Relaxed crystal structures

Na2CuBe3P3 (P-6m2), relaxed in r2SCAN+rVV10:
{"group": "P-6m2", "cell": {"a": 3.672, "c": 12.787}, "sites": [["Cu", "1c", "1/3", "2/3", 0], ["P", "2h", "1/3", "2/3", 0.1715], ["Be", "2i", "2/3", "1/3", 0.1543], ["Na", "2g", 0, 0, 0.3309], ["P", "1f", "2/3", "1/3", 0.5], ["Be", "1d", "1/3", "2/3", 0.5]]}

Na2CuBe3P3 (R3m), relaxed in r2SCAN+rVV10:
{"group": "R3m", "cell": {"a": 3.667, "c": 36.496}, "sites": [["P", "3a", 0, 0, 0], ["Be", "3a", 0, 0, 0.3384], ["Cu", "3a", 0, 0, 0.7039], ["Be", "3a", 0, 0, 0.093], ["P", "3a", 0, 0, 0.7655], ["Na", "3a", 0, 0, 0.4872], ["P", "3a", 0, 0, 0.2144], ["Be", "3a", 0, 0, 0.8805], ["Na", "3a", 0, 0, 0.6061]]}

Na2CuBe3P3 (P63/mmc), relaxed in r2SCAN+rVV10:
{"group": "P6_3/mmc", "cell": {"a": 3.659, "c": 23.566}, "sites": [["Cu", "2a", 0, 0, 0], ["P", "4f", "1/3", "2/3", 0.0688], ["Be", "4f", "2/3", "1/3", 0.0554], ["Na", "4e", 0, 0, 0.1582], ["P", "2d", "2/3", "1/3", 0.25], ["Be", "2c", "1/3", "2/3", 0.25]]}

Na2CuBe3P3 (Cmcm), relaxed in r2SCAN+rVV10:
{"group": "Cmcm", "cell": {"a": 3.676, "b": 6.362, "c": 25.06}, "sites": [["Cu", "4a", 0, 0, 0], ["P", "8f", 0, 0.1402, 0.0809], ["Be", "8f", 0, 0.4734, 0.0734], ["Na", "8f", 0, 0.8025, 0.1636], ["P", "4c", 0, 0.4678, 0.25], ["Be", "4c", 0, 0.1345, 0.25]]}

Na2CuBe3P3 (P-6m2), relaxed in r2SCAN+rVV10:
{"group": "P-6m2", "cell": {"a": 3.671, "c": 24.268}, "sites": [["P", "1c", "1/3", "2/3", 0], ["Be", "1a", 0, 0, 0], ["Cu", "2i", "2/3", "1/3", 0.0547], ["P", "2i", "2/3", "1/3", 0.1476], ["Be", "2h", "1/3", "2/3", 0.14], ["Na", "2g", 0, 0, 0.2322], ["P", "2h", "1/3", "2/3", 0.3214], ["Be", "2i", "2/3", "1/3", 0.3215], ["Na", "2g", 0, 0, 0.4107], ["P", "1f", "2/3", "1/3", 0.5], ["Be", "1d", "1/3", "2/3", 0.5]]}

Na2CuBe3P3 (R3m), relaxed in PBEsol:
{"group": "R3m", "cell": {"a": 3.659, "c": 36.454}, "sites": [["P", "3a", 0, 0, 0], ["Be", "3a", 0, 0, 0.3387], ["Cu", "3a", 0, 0, 0.7029], ["Be", "3a", 0, 0, 0.0899], ["P", "3a", 0, 0, 0.7642], ["Na", "3a", 0, 0, 0.4856], ["P", "3a", 0, 0, 0.2134], ["Be", "3a", 0, 0, 0.8794], ["Na", "3a", 0, 0, 0.6053]]}

Na2CuBe3P3 (P63mc), relaxed in PBEsol:
{"group": "P6_3mc", "cell": {"a": 3.657, "c": 24.323}, "sites": [["P", "2b", "1/3", "2/3", 0], ["Be", "2a", 0, 0, 0.0096], ["Cu", "2b", "2/3", "1/3", 0.0545], ["Be", "2a", 0, 0, 0.1367], ["P", "2b", "2/3", "1/3", 0.1466], ["Na", "2b", "1/3", "2/3", 0.2296], ["P", "2a", 0, 0, 0.3208], ["Be", "2b", "2/3", "1/3", 0.3202], ["Na", "2b", "1/3", "2/3", 0.4091]]}

Na2CuBe3P3 (P63mc), relaxed in r2SCAN+rVV10:
{"group": "P6_3mc", "cell": {"a": 3.665, "c": 24.339}, "sites": [["P", "2b", "1/3", "2/3", 0], ["Be", "2a", 0, 0, 0.0086], ["Cu", "2b", "2/3", "1/3", 0.0558], ["Be", "2a", 0, 0, 0.1405], ["P", "2b", "2/3", "1/3", 0.1483], ["Na", "2b", "1/3", "2/3", 0.2314], ["P", "2a", 0, 0, 0.3221], ["Be", "2b", "2/3", "1/3", 0.3215], ["Na", "2b", "1/3", "2/3", 0.4098]]}

K2CuBe3P3 (P63mc), relaxed in r2SCAN+rVV10:
{"group": "P6_3mc", "cell": {"a": 3.704, "c": 27.3}, "sites": [["P", "2b", "1/3", "2/3", 0], ["Be", "2a", 0, 0, 0.0092], ["Cu", "2b", "2/3", "1/3", 0.0486], ["Be", "2a", 0, 0, 0.1238], ["P", "2b", "2/3", "1/3", 0.1312], ["K", "2b", "1/3", "2/3", 0.2198], ["P", "2a", 0, 0, 0.3145], ["Be", "2b", "2/3", "1/3", 0.3142], ["K", "2b", "1/3", "2/3", 0.4073]]}

Na2CuBe3P3 (Imm2), relaxed in r2SCAN+rVV10:
{"group": "Imm2", "cell": {"a": 3.717, "b": 3.785, "c": 18.69}, "sites": [["P", "2a", 0, 0, 0], ["Be", "2b", 0, 0.5, 0.0663], ["Be", "2b", 0, 0.5, 0.5648], ["P", "2a", 0, 0, 0.6312], ["Na", "2a", 0, 0, 0.1926], ["Be", "2b", 0, 0.5, 0.9154], ["Cu", "2b", 0, 0.5, 0.4238], ["P", "2a", 0, 0, 0.3522], ["Na", "2a", 0, 0, 0.7966]]}

Na2CuBe3P3 (Cm), relaxed in r2SCAN+rVV10:
{"group": "Cm", "cell": {"a": 18.987, "b": 3.709, "c": 3.812, "beta": 100.06}, "sites": [["P", "2a", 0, 0, 0], ["Be", "2a", 0.0652, 0, 0.5431], ["Be", "2a", 0.5639, 0, 0.0362], ["P", "2a", 0.6304, 0, 0.601], ["Na", "2a", 0.191, 0, 0.1538], ["Be", "2a", 0.9123, 0, 0.3233], ["Cu", "2a", 0.4234, 0, 0.847], ["P", "2a", 0.3513, 0, 0.2943], ["Na", "2a", 0.7947, 0, 0.7397]]}
